Relaxed crystal structures

InCr(BO3)2 (R-3), relaxed in r2SCAN+U:
{"group": "R-3", "cell": {"a": 4.712, "c": 14.91}, "sites": [["In", "3a", 0, 0, 0], ["Cr", "3b", 0, 0, 0.5], ["B", "6c", 0, 0, 0.2443], ["O", "18f", 0.0196, 0.3012, 0.2458]]}

SrCr(BO3)2 (P-1), relaxed in r2SCAN+U:
{"group": "P-1", "cell": {"a": 4.778, "b": 4.849, "c": 6.051, "alpha": 66.76, "beta": 68.33, "gamma": 60.93}, "sites": [["Sr", "1a", 0, 0, 0], ["Cr", "1h", 0.5, 0.5, 0.5], ["B", "2i", 0.2303, 0.226, 0.3065], ["O", "2i", 0.0807, 0.7001, 0.7036], ["O", "2i", 0.3005, 0.4765, 0.2991], ["O", "2i", 0.4801, 0.9323, 0.2839]]}

CrMoO4 (Pc), relaxed in r2SCAN+U:
{"group": "Pc", "cell": {"a": 4.542, "b": 5.512, "c": 5.04, "beta": 90.67}, "sites": [["Cr", "2a", 0, 0.1473, 0], ["Mo", "2a", 0.5003, 0.3359, 0.4881], ["O", "2a", 0.2329, 0.1217, 0.3403], ["O", "2a", 0.2804, 0.381, 0.8296], ["O", "2a", 0.7354, 0.3833, 0.1695], ["O", "2a", 0.7767, 0.1179, 0.665]]}
